Relaxed structures from a DFT study of H at the Σ7 (0001) twist grain boundary in hcp Ru

They can include metastable forms and reference structures, such as a clean host or a free molecule. Learned potentials proposed many of the starting structures, and made any amorphous part.

A periodic cell (1 H and 251 Ru atoms), relaxed in r2SCAN with the first 42 atoms held:
252
Lattice="12.3917 0 0 -6.1959 10.7316 0 0 0 25.8435" pbc="T T T"
Ru 8.261 0 1.094
Ru 2.065 3.577 1.094
Ru -4.131 7.154 1.094
Ru 5.596 0.525 1.155
Ru 2.943 1.006 1.155
Ru 0.365 1.547 1.186
Ru 10.049 2.046 1.155
Ru 7.354 2.487 1.186
Ru 4.674 3.119 1.186
Ru -0.6 4.102 1.155
Ru 9.139 4.584 1.155
Ru 6.561 5.124 1.186
Ru 3.853 5.623 1.155
Ru 1.158 6.065 1.186
Ru -1.523 6.697 1.186
Ru 5.596 7.679 1.155
Ru 2.943 8.161 1.155
Ru 0.365 8.702 1.186
Ru -2.343 9.2 1.155
Ru -5.039 9.642 1.186
Ru 4.674 10.274 1.186
Ru 4.131 0 24.749
Ru 6.796 0.525 24.688
Ru 9.449 1.006 24.688
Ru -0.365 1.547 24.658
Ru 2.343 2.046 24.688
Ru 5.038 2.487 24.658
Ru 7.718 3.119 24.658
Ru -2.065 3.577 24.749
Ru 0.6 4.102 24.688
Ru 3.253 4.584 24.688
Ru 5.831 5.124 24.658
Ru 8.539 5.623 24.688
Ru -1.158 6.065 24.658
Ru 1.522 6.697 24.658
Ru 4.131 7.154 24.749
Ru 6.796 7.679 24.688
Ru -2.943 8.161 24.688
Ru -0.365 8.702 24.658
Ru 2.343 9.2 24.688
Ru 5.038 9.642 24.658
Ru -4.674 10.274 24.658
Ru 1.492 0.494 3.256
Ru 11.226 1.039 3.256
Ru 8.57 1.527 3.259
Ru 5.887 2.043 3.257
Ru 3.241 2.552 3.258
Ru 0.597 3.076 3.255
Ru -2.06 3.578 3.301
Ru 7.69 4.072 3.258
Ru 5.031 4.615 3.256
Ru 2.374 5.105 3.255
Ru -0.309 5.62 3.267
Ru -2.953 6.127 3.256
Ru 6.795 6.652 3.258
Ru 4.137 7.154 3.3
Ru 1.491 7.648 3.254
Ru -1.165 8.193 3.254
Ru -3.822 8.681 3.259
Ru 5.887 9.197 3.256
Ru 3.242 9.704 3.258
Ru 0.597 10.228 3.26
Ru -2.059 10.73 3.301
Ru 5.618 0.506 5.384
Ru 2.967 1.021 5.383
Ru 0.317 1.531 5.392
Ru 10.042 2.045 5.383
Ru 7.388 2.549 5.396
Ru 4.731 3.072 5.394
Ru 2.079 3.577 5.377
Ru -0.579 4.085 5.383
Ru 9.164 4.599 5.399
Ru 6.513 5.11 5.395
Ru 3.849 5.621 5.382
Ru 1.189 6.125 5.396
Ru -1.464 6.65 5.398
Ru -4.116 7.152 5.368
Ru 5.621 7.663 5.381
Ru 2.966 8.176 5.383
Ru 0.313 8.683 5.408
Ru -2.347 9.198 5.385
Ru -5.005 9.703 5.394
Ru 4.731 10.224 5.391
Ru 2.078 10.729 5.367
Ru 1.499 0.506 7.532
Ru 11.235 1.024 7.532
Ru 8.579 1.529 7.544
Ru 5.915 2.042 7.53
Ru 3.264 2.555 7.545
Ru 0.609 3.066 7.538
Ru 7.698 4.083 7.54
Ru 5.039 4.604 7.533
Ru 2.383 5.108 7.541
Ru -0.285 5.625 7.549
Ru 6.809 6.642 7.545
Ru 1.498 7.654 7.532
Ru -1.161 8.171 7.546
Ru 5.914 9.198 7.532
Ru 3.262 9.709 7.542
Ru 0.609 10.216 7.549
Ru -2.047 3.575 7.56
Ru -2.927 6.133 7.551
Ru 4.153 7.156 7.56
Ru -3.814 8.682 7.551
Ru -2.045 10.726 7.563
Ru 2.084 3.578 9.627
Ru -0.555 4.116 9.648
Ru -4.106 7.153 9.629
Ru 2.088 10.729 9.626
Ru 5.63 0.498 9.663
Ru 2.99 1.025 9.665
Ru 0.341 1.538 9.663
Ru 10.057 2.05 9.666
Ru 7.396 2.535 9.667
Ru 4.737 3.08 9.667
Ru 9.19 4.607 9.685
Ru 6.534 5.104 9.671
Ru 3.86 5.632 9.658
Ru 1.176 6.11 9.657
Ru -1.428 6.639 9.703
Ru 5.638 7.649 9.666
Ru 2.989 8.181 9.662
Ru 0.341 8.673 9.682
Ru -2.345 9.197 9.677
Ru -5.001 9.697 9.67
Ru 4.731 10.231 9.669
H -0.497 4.423 11.465
Ru 1.544 0.478 11.728
Ru 11.274 1.081 11.733
Ru 5.871 2.027 11.731
Ru 7.745 4.023 11.746
Ru 5.034 4.672 11.735
Ru 1.553 7.579 11.737
Ru 5.863 9.182 11.735
Ru 8.595 1.544 11.76
Ru 3.289 2.586 11.768
Ru 0.665 3.026 11.808
Ru 2.374 5.11 11.754
Ru -2.917 6.145 11.794
Ru 6.858 6.612 11.777
Ru 4.155 7.166 11.829
Ru -1.131 8.25 11.764
Ru -3.835 8.687 11.769
Ru 3.265 9.7 11.766
Ru 0.614 10.208 11.772
Ru -2.021 10.696 11.827
Ru 10.294 3.547 11.862
Ru 8.238 0.001 14.01
Ru 2.057 3.582 14.002
Ru 0.303 5.624 14.004
Ru 8.243 7.16 14.026
Ru 10.84 0.465 14.103
Ru 1.128 1.092 14.11
Ru 3.821 1.534 14.077
Ru 6.524 2.038 14.117
Ru 9.108 2.583 14.083
Ru -0.631 3.054 14.072
Ru 4.649 4.038 14.107
Ru 7.319 4.676 14.107
Ru -2.388 5.117 14.088
Ru 2.919 6.158 14.052
Ru 5.575 6.635 14.073
Ru -1.564 7.606 14.092
Ru 1.121 8.25 14.081
Ru 3.829 8.692 14.081
Ru 6.53 9.195 14.117
Ru -3.283 9.739 14.08
Ru -0.618 10.215 14.077
Ru 0.563 4.102 16.141
Ru 1.437 6.649 16.114
Ru 4.107 0.005 16.219
Ru 6.767 0.505 16.179
Ru 9.407 1.029 16.18
Ru -0.339 1.545 16.171
Ru 2.342 2.058 16.173
Ru 4.998 2.542 16.175
Ru 7.654 3.088 16.182
Ru 10.303 3.581 16.222
Ru 3.211 4.613 16.168
Ru 5.856 5.117 16.179
Ru 8.536 5.634 16.185
Ru -1.195 6.116 16.155
Ru 4.104 7.157 16.212
Ru 6.76 7.661 16.18
Ru -2.984 8.189 16.183
Ru -0.342 8.691 16.171
Ru 2.341 9.204 16.166
Ru 5 9.701 16.177
Ru -4.734 10.242 16.182
Ru 8.241 0 18.282
Ru 10.893 0.511 18.312
Ru 1.156 1.032 18.312
Ru 3.813 1.535 18.302
Ru 6.476 2.047 18.314
Ru 9.128 2.557 18.302
Ru -0.605 3.076 18.296
Ru 2.04 3.585 18.273
Ru 4.694 4.087 18.31
Ru 7.351 4.608 18.316
Ru -2.38 5.114 18.3
Ru 0.28 5.625 18.303
Ru 2.924 6.138 18.29
Ru 5.58 6.649 18.301
Ru 8.239 7.159 18.286
Ru -1.498 7.66 18.307
Ru 1.158 8.177 18.297
Ru 3.812 8.689 18.297
Ru 6.476 9.202 18.315
Ru -3.263 9.714 18.304
Ru -0.611 10.225 18.299
Ru -0.315 1.537 20.448
Ru 5.005 2.552 20.449
Ru -1.189 6.129 20.447
Ru 1.464 6.651 20.442
Ru -0.314 8.689 20.448
Ru 5.005 9.706 20.45
Ru 4.118 0.002 20.478
Ru 6.774 0.511 20.461
Ru 9.425 1.024 20.461
Ru 2.348 2.051 20.458
Ru 7.661 3.075 20.451
Ru 10.313 3.579 20.476
Ru 0.578 4.09 20.459
Ru 3.229 4.604 20.456
Ru 5.88 5.113 20.451
Ru 8.545 5.626 20.461
Ru 4.115 7.156 20.475
Ru 6.773 7.666 20.461
Ru -2.965 8.179 20.461
Ru 2.347 9.2 20.458
Ru -4.731 10.229 20.451
Ru 8.254 0 22.544
Ru 2.057 3.579 22.541
Ru 8.253 7.155 22.544
Ru 10.9 0.495 22.587
Ru 1.164 1.04 22.587
Ru 3.82 1.528 22.586
Ru 6.503 2.043 22.588
Ru 9.148 2.552 22.586
Ru -0.598 3.077 22.585
Ru 4.702 4.073 22.587
Ru 7.36 4.617 22.588
Ru -2.375 5.106 22.587
Ru 0.309 5.622 22.588
Ru 2.951 6.129 22.585
Ru 5.596 6.654 22.586
Ru -1.492 7.649 22.586
Ru 1.164 8.193 22.587
Ru 3.82 8.682 22.585
Ru 6.503 9.198 22.588
Ru -3.244 9.706 22.586
Ru -0.599 10.231 22.586

A slab (1 H and 252 Ru atoms), relaxed in r2SCAN with the first 42 atoms held:
253
Lattice="12.3917 0 0 -6.1959 10.7316 0 0 0 36.44" pbc="T T F"
Ru -0.404 1.616 17.037
Ru 4.999 2.562 17.022
Ru 7.678 3.186 17.038
Ru 5.791 5.193 17.037
Ru -1.197 6.139 17.022
Ru 1.482 6.764 17.038
Ru -0.404 8.771 17.037
Ru 4.999 9.717 17.022
Ru -4.714 10.341 17.038
Ru 4.094 0.047 17.108
Ru 6.776 0.592 17.065
Ru 9.41 1.075 17.054
Ru 2.312 2.092 17.068
Ru 10.29 3.625 17.108
Ru 0.58 4.17 17.065
Ru 3.214 4.652 17.054
Ru 8.508 5.67 17.068
Ru 4.094 7.202 17.108
Ru 6.776 7.747 17.065
Ru -2.982 8.229 17.054
Ru 2.312 9.247 17.068
Ru 2.089 3.521 19.33
Ru 8.285 7.098 19.33
Ru 2.089 10.676 19.33
Ru 5.636 0.456 19.384
Ru 2.968 0.955 19.371
Ru 0.403 1.478 19.4
Ru 10.098 1.994 19.373
Ru 7.394 2.418 19.402
Ru 4.719 3.048 19.416
Ru -0.56 4.034 19.384
Ru 9.164 4.532 19.371
Ru 6.599 5.055 19.4
Ru 3.901 5.571 19.373
Ru 1.198 5.995 19.402
Ru -1.477 6.625 19.416
Ru 5.636 7.611 19.384
Ru 2.968 8.11 19.371
Ru 0.403 8.633 19.4
Ru -2.294 9.148 19.373
Ru -4.998 9.573 19.402
Ru 4.719 10.202 19.416
Ru 8.23 0.054 6.5
Ru 10.885 0.564 6.504
Ru 1.15 1.078 6.503
Ru 3.805 1.589 6.502
Ru 6.462 2.097 6.504
Ru 9.114 2.608 6.502
Ru -0.619 3.12 6.502
Ru 2.034 3.631 6.501
Ru 4.689 4.141 6.504
Ru 7.346 4.655 6.503
Ru -2.391 5.166 6.502
Ru 0.266 5.674 6.504
Ru 2.919 6.186 6.502
Ru 5.577 6.697 6.502
Ru -4.161 7.208 6.501
Ru -1.507 7.719 6.504
Ru 1.15 8.233 6.503
Ru 3.805 8.743 6.502
Ru 6.462 9.252 6.504
Ru -3.277 9.763 6.502
Ru -0.619 10.274 6.502
Ru 4.101 0.055 8.549
Ru 6.755 0.567 8.547
Ru 9.412 1.079 8.546
Ru -0.325 1.588 8.545
Ru 2.331 2.099 8.547
Ru 4.985 2.611 8.544
Ru 7.641 3.122 8.545
Ru -2.095 3.632 8.549
Ru 0.559 4.144 8.547
Ru 3.216 4.656 8.546
Ru 5.871 5.166 8.545
Ru 8.527 5.676 8.547
Ru -1.21 6.188 8.544
Ru 1.446 6.699 8.545
Ru 4.101 7.21 8.549
Ru 6.755 7.721 8.547
Ru -2.98 8.233 8.546
Ru -0.325 8.743 8.545
Ru 2.331 9.254 8.547
Ru 4.985 9.765 8.545
Ru -4.75 10.276 8.545
Ru 8.23 0.056 10.673
Ru 10.884 0.569 10.687
Ru 1.149 1.078 10.684
Ru 3.803 1.589 10.679
Ru 6.459 2.1 10.685
Ru 9.116 2.611 10.68
Ru -0.622 3.124 10.679
Ru 2.034 3.634 10.673
Ru 4.689 4.146 10.687
Ru 7.345 4.655 10.684
Ru -2.393 5.166 10.679
Ru 0.263 5.677 10.685
Ru 2.92 6.189 10.68
Ru 5.573 6.701 10.679
Ru -4.162 7.211 10.673
Ru -1.507 7.723 10.687
Ru 1.149 8.233 10.684
Ru 3.803 8.743 10.679
Ru 6.459 9.254 10.685
Ru -3.276 9.766 10.68
Ru -0.622 10.278 10.679
Ru 4.1 0.058 12.846
Ru 6.755 0.57 12.835
Ru 9.407 1.082 12.837
Ru -0.334 1.593 12.832
Ru 2.329 2.103 12.836
Ru 4.987 2.609 12.83
Ru 7.641 3.133 12.832
Ru -2.096 3.635 12.846
Ru 0.559 4.147 12.835
Ru 3.211 4.659 12.837
Ru 5.862 5.17 12.832
Ru 8.525 5.68 12.836
Ru -1.208 6.186 12.831
Ru 1.445 6.71 12.832
Ru 4.1 7.212 12.846
Ru 6.755 7.724 12.835
Ru -2.985 8.236 12.837
Ru -0.334 8.747 12.832
Ru 2.329 9.257 12.836
Ru 4.987 9.764 12.831
Ru -4.751 10.288 12.832
Ru 8.226 0.056 14.926
Ru 2.03 3.633 14.925
Ru 8.226 7.21 14.925
Ru 10.872 0.559 14.966
Ru 1.136 1.101 14.961
Ru 3.794 1.585 14.961
Ru 6.477 2.104 14.961
Ru 9.117 2.615 14.969
Ru -0.621 3.139 14.962
Ru 4.676 4.136 14.966
Ru 7.332 4.678 14.961
Ru -2.402 5.162 14.961
Ru 0.281 5.681 14.961
Ru 2.921 6.192 14.969
Ru 5.575 6.716 14.962
Ru -1.52 7.713 14.966
Ru 1.136 8.256 14.961
Ru 3.794 8.74 14.961
Ru 6.477 9.258 14.961
Ru -3.274 9.769 14.969
Ru -0.621 10.293 14.962
Ru 1.522 0.433 21.477
Ru 11.257 0.98 21.477
Ru 8.604 1.469 21.476
Ru 5.92 1.98 21.472
Ru 3.27 2.493 21.478
Ru 0.629 3.01 21.469
Ru 10.358 3.517 21.514
Ru 7.718 4.009 21.477
Ru 5.061 4.557 21.476
Ru 2.408 5.046 21.477
Ru -0.276 5.558 21.471
Ru -2.925 6.07 21.478
Ru 6.824 6.587 21.47
Ru 4.162 7.095 21.513
Ru 1.522 7.586 21.478
Ru -1.135 8.134 21.477
Ru -3.787 8.624 21.477
Ru 5.92 9.135 21.472
Ru 3.271 9.647 21.477
Ru 0.628 10.165 21.47
Ru -2.034 10.672 21.513
Ru 5.641 0.449 23.602
Ru 2.986 0.965 23.604
Ru 0.34 1.473 23.607
Ru 10.068 1.986 23.604
Ru 7.409 2.489 23.606
Ru 4.752 3.013 23.609
Ru 2.101 3.519 23.596
Ru -0.553 4.026 23.603
Ru 9.183 4.541 23.602
Ru 6.534 5.048 23.606
Ru 3.871 5.562 23.605
Ru 1.214 6.065 23.608
Ru -1.441 6.589 23.608
Ru -4.095 7.097 23.592
Ru 5.641 7.603 23.601
Ru 2.987 8.118 23.603
Ru 0.339 8.626 23.605
Ru -2.324 9.14 23.603
Ru -4.983 9.644 23.606
Ru 4.754 10.167 23.607
Ru 2.101 10.674 23.592
Ru 1.509 0.455 25.756
Ru 11.246 0.966 25.755
Ru 8.59 1.475 25.759
Ru 5.935 1.987 25.754
Ru 3.278 2.498 25.767
Ru 0.625 3.01 25.766
Ru -2.031 3.521 25.767
Ru 7.705 4.032 25.754
Ru 5.049 4.542 25.754
Ru 2.395 5.052 25.768
Ru -0.261 5.564 25.753
Ru -2.918 6.076 25.759
Ru 6.821 6.587 25.758
Ru 4.165 7.097 25.767
Ru 1.509 7.609 25.756
Ru -1.147 8.119 25.753
Ru -3.801 8.63 25.759
Ru 5.936 9.141 25.752
Ru 3.278 9.653 25.759
Ru 0.625 10.165 25.758
Ru -2.032 10.675 25.767
Ru 5.643 0.453 27.889
Ru 2.984 0.964 27.887
Ru 0.328 1.474 27.89
Ru 10.064 1.986 27.888
Ru 7.411 2.499 27.891
Ru 4.758 3.01 27.89
Ru 2.099 3.521 27.892
Ru -0.556 4.033 27.889
Ru 9.179 4.545 27.889
Ru 6.525 5.055 27.895
Ru 3.872 5.565 27.888
Ru 1.213 6.078 27.89
Ru -1.441 6.586 27.896
Ru -4.096 7.098 27.889
Ru 5.642 7.61 27.89
Ru 2.985 8.122 27.888
Ru 0.329 8.632 27.891
Ru -2.326 9.14 27.889
Ru -4.981 9.653 27.895
Ru 4.755 10.163 27.891
Ru 2.099 10.675 27.889
Ru 1.507 0.443 29.935
Ru 11.246 0.973 29.932
Ru 8.592 1.482 29.936
Ru 5.93 1.988 29.932
Ru -2.029 3.52 29.935
Ru 7.708 4.031 29.936
Ru 5.062 4.549 29.934
Ru -0.273 5.575 29.934
Ru -2.921 6.075 29.938
Ru 6.819 6.593 29.938
Ru 4.16 7.097 29.935
Ru 1.513 7.608 29.933
Ru -1.147 8.125 29.936
Ru -3.798 8.631 29.937
Ru 5.931 9.142 29.936
Ru 3.28 9.652 29.936
Ru 0.621 10.166 29.936
Ru -2.032 10.68 29.935
Ru 3.297 2.484 29.963
Ru 0.601 3.002 29.965
Ru 2.399 5.08 29.965
H 2.094 3.532 30.998

A slab (1 H and 252 Ru atoms), relaxed in r2SCAN with the first 42 atoms held:
253
Lattice="12.3917 0 0 -6.1959 10.7316 0 0 0 36.44" pbc="T T F"
Ru -0.404 1.616 17.037
Ru 4.999 2.562 17.022
Ru 7.678 3.186 17.038
Ru 5.791 5.193 17.037
Ru -1.197 6.139 17.022
Ru 1.482 6.764 17.038
Ru -0.404 8.771 17.037
Ru 4.999 9.717 17.022
Ru -4.714 10.341 17.038
Ru 4.094 0.047 17.108
Ru 6.776 0.592 17.065
Ru 9.41 1.075 17.054
Ru 2.312 2.092 17.068
Ru 10.29 3.625 17.108
Ru 0.58 4.17 17.065
Ru 3.214 4.652 17.054
Ru 8.508 5.67 17.068
Ru 4.094 7.202 17.108
Ru 6.776 7.747 17.065
Ru -2.982 8.229 17.054
Ru 2.312 9.247 17.068
Ru 2.089 3.521 19.33
Ru 8.285 7.098 19.33
Ru 2.089 10.676 19.33
Ru 5.636 0.456 19.384
Ru 2.968 0.955 19.371
Ru 0.403 1.478 19.4
Ru 10.098 1.994 19.373
Ru 7.394 2.418 19.402
Ru 4.719 3.048 19.416
Ru -0.56 4.034 19.384
Ru 9.164 4.532 19.371
Ru 6.599 5.055 19.4
Ru 3.901 5.571 19.373
Ru 1.198 5.995 19.402
Ru -1.477 6.625 19.416
Ru 5.636 7.611 19.384
Ru 2.968 8.11 19.371
Ru 0.403 8.633 19.4
Ru -2.294 9.148 19.373
Ru -4.998 9.573 19.402
Ru 4.719 10.202 19.416
Ru 8.224 0.061 6.5
Ru 10.879 0.571 6.503
Ru 1.144 1.086 6.503
Ru 3.799 1.596 6.502
Ru 6.456 2.105 6.503
Ru 9.109 2.616 6.502
Ru -0.624 3.127 6.502
Ru 2.028 3.639 6.5
Ru 4.683 4.149 6.503
Ru 7.34 4.663 6.503
Ru -2.397 5.173 6.502
Ru 0.26 5.682 6.503
Ru 2.913 6.193 6.502
Ru 5.571 6.704 6.502
Ru 8.224 7.216 6.5
Ru -1.513 7.726 6.503
Ru 1.144 8.24 6.503
Ru 3.799 8.751 6.502
Ru 6.456 9.259 6.503
Ru -3.283 9.77 6.502
Ru -0.625 10.281 6.502
Ru 4.095 0.062 8.548
Ru 6.75 0.574 8.546
Ru 9.406 1.086 8.546
Ru -0.331 1.595 8.545
Ru 2.325 2.106 8.547
Ru 4.98 2.618 8.544
Ru 7.636 3.129 8.545
Ru -2.101 3.639 8.548
Ru 0.554 4.151 8.546
Ru 3.21 4.663 8.546
Ru 5.865 5.173 8.545
Ru 8.521 5.683 8.547
Ru -1.216 6.195 8.544
Ru 1.44 6.706 8.545
Ru 4.095 7.216 8.548
Ru 6.75 7.728 8.547
Ru -2.985 8.24 8.546
Ru -0.331 8.75 8.545
Ru 2.325 9.26 8.547
Ru 4.98 9.772 8.544
Ru -4.756 10.283 8.545
Ru 8.225 0.062 10.672
Ru 10.88 0.574 10.686
Ru 1.145 1.084 10.684
Ru 3.798 1.594 10.679
Ru 6.455 2.105 10.685
Ru 9.111 2.617 10.68
Ru -0.627 3.129 10.678
Ru 2.029 3.639 10.672
Ru 4.684 4.151 10.686
Ru 7.341 4.661 10.684
Ru -2.397 5.171 10.679
Ru 0.259 5.683 10.685
Ru 2.916 6.194 10.68
Ru 5.569 6.706 10.679
Ru -4.167 7.216 10.672
Ru -1.512 7.729 10.686
Ru 1.145 8.238 10.684
Ru 3.798 8.749 10.679
Ru 6.455 9.26 10.685
Ru -3.28 9.771 10.68
Ru -0.627 10.284 10.678
Ru 4.097 0.062 12.846
Ru 6.752 0.574 12.834
Ru 9.404 1.085 12.837
Ru -0.337 1.597 12.832
Ru 2.326 2.106 12.836
Ru 4.984 2.613 12.83
Ru 7.638 3.137 12.832
Ru -2.099 3.639 12.846
Ru 0.556 4.151 12.834
Ru 3.208 4.663 12.837
Ru 5.859 5.174 12.832
Ru 8.522 5.683 12.836
Ru -1.212 6.19 12.83
Ru 1.442 6.714 12.832
Ru 4.097 7.216 12.846
Ru 6.752 7.728 12.835
Ru -2.988 8.24 12.837
Ru -0.337 8.751 12.832
Ru 2.326 9.261 12.836
Ru 4.984 9.767 12.83
Ru -4.754 10.291 12.832
Ru 8.224 0.058 14.925
Ru 2.028 3.635 14.925
Ru 8.224 7.212 14.925
Ru 10.87 0.561 14.966
Ru 1.134 1.103 14.961
Ru 3.792 1.587 14.961
Ru 6.476 2.106 14.961
Ru 9.116 2.617 14.969
Ru -0.622 3.14 14.961
Ru 4.674 4.138 14.966
Ru 7.33 4.68 14.961
Ru -2.403 5.164 14.961
Ru 0.28 5.683 14.961
Ru 2.92 6.194 14.969
Ru 5.574 6.718 14.962
Ru -1.521 7.715 14.966
Ru 1.134 8.257 14.961
Ru 3.793 8.741 14.961
Ru 6.476 9.26 14.961
Ru -3.276 9.771 14.969
Ru -0.622 10.295 14.961
Ru 1.522 0.431 21.478
Ru 11.258 0.978 21.478
Ru 8.605 1.468 21.477
Ru 5.921 1.979 21.471
Ru 3.271 2.491 21.478
Ru 0.629 3.01 21.469
Ru 10.359 3.516 21.513
Ru 7.719 4.008 21.477
Ru 5.062 4.556 21.476
Ru 2.409 5.045 21.477
Ru -0.275 5.556 21.472
Ru -2.924 6.069 21.478
Ru 6.825 6.586 21.469
Ru 4.163 7.094 21.514
Ru 1.523 7.586 21.477
Ru -1.134 8.133 21.477
Ru -3.786 8.622 21.477
Ru 5.921 9.134 21.473
Ru 3.271 9.645 21.477
Ru 0.629 10.163 21.47
Ru -2.033 10.67 21.513
Ru 5.643 0.446 23.601
Ru 2.987 0.96 23.602
Ru 0.34 1.466 23.609
Ru 10.071 1.982 23.604
Ru 7.411 2.486 23.606
Ru 4.756 3.01 23.608
Ru 2.102 3.516 23.592
Ru -0.553 4.022 23.602
Ru 9.185 4.538 23.602
Ru 6.537 5.045 23.606
Ru 3.874 5.56 23.604
Ru 1.215 6.063 23.606
Ru -1.44 6.587 23.608
Ru -4.094 7.094 23.592
Ru 5.643 7.602 23.601
Ru 2.989 8.116 23.603
Ru 0.34 8.623 23.606
Ru -2.323 9.137 23.604
Ru -4.982 9.642 23.61
Ru 4.758 10.164 23.611
Ru 2.103 10.671 23.592
Ru 1.513 0.451 25.763
Ru 11.247 0.961 25.762
Ru 8.592 1.469 25.759
Ru 5.937 1.982 25.753
Ru 3.28 2.495 25.758
Ru 0.628 3.005 25.764
Ru -2.027 3.516 25.765
Ru 7.708 4.027 25.755
Ru 5.053 4.538 25.754
Ru 2.398 5.047 25.759
Ru -0.257 5.558 25.752
Ru -2.915 6.071 25.759
Ru 6.825 6.582 25.757
Ru 4.166 7.094 25.764
Ru 1.513 7.606 25.755
Ru -1.145 8.115 25.754
Ru -3.798 8.625 25.765
Ru 5.938 9.135 25.761
Ru 3.281 9.648 25.765
Ru 0.628 10.161 25.758
Ru -2.029 10.668 25.764
Ru 5.643 0.449 27.892
Ru 2.995 0.964 27.884
Ru 0.334 1.472 27.9
Ru 10.063 1.986 27.885
Ru 7.415 2.492 27.894
Ru 4.757 3.004 27.895
Ru 2.105 3.516 27.888
Ru -0.552 4.027 27.89
Ru 9.185 4.536 27.891
Ru 6.53 5.051 27.894
Ru 3.875 5.561 27.891
Ru 1.218 6.071 27.89
Ru -1.437 6.581 27.891
Ru -4.093 7.091 27.888
Ru 5.644 7.596 27.884
Ru 2.989 8.114 27.889
Ru 0.333 8.626 27.89
Ru -2.321 9.137 27.89
Ru -4.977 9.647 27.9
Ru 4.758 10.158 27.901
Ru 2.102 10.671 27.888
Ru 8.59 1.47 29.938
Ru 5.936 1.984 29.936
Ru 3.282 2.498 29.937
Ru 0.629 3.019 29.937
Ru -2.024 3.519 29.939
Ru 7.709 4.026 29.936
Ru 5.054 4.54 29.936
Ru 2.4 5.053 29.936
Ru -0.26 5.56 29.933
Ru -2.912 6.068 29.936
Ru 6.827 6.581 29.938
Ru 4.163 7.096 29.939
Ru 1.514 7.603 29.934
Ru -1.142 8.118 29.933
Ru -3.786 8.619 29.937
Ru 3.27 9.643 29.936
Ru 0.624 10.16 29.937
Ru -2.027 10.666 29.939
Ru 1.524 0.452 29.956
Ru 11.241 0.97 29.955
Ru 5.934 9.128 29.956
H -6.156 10.668 31.022
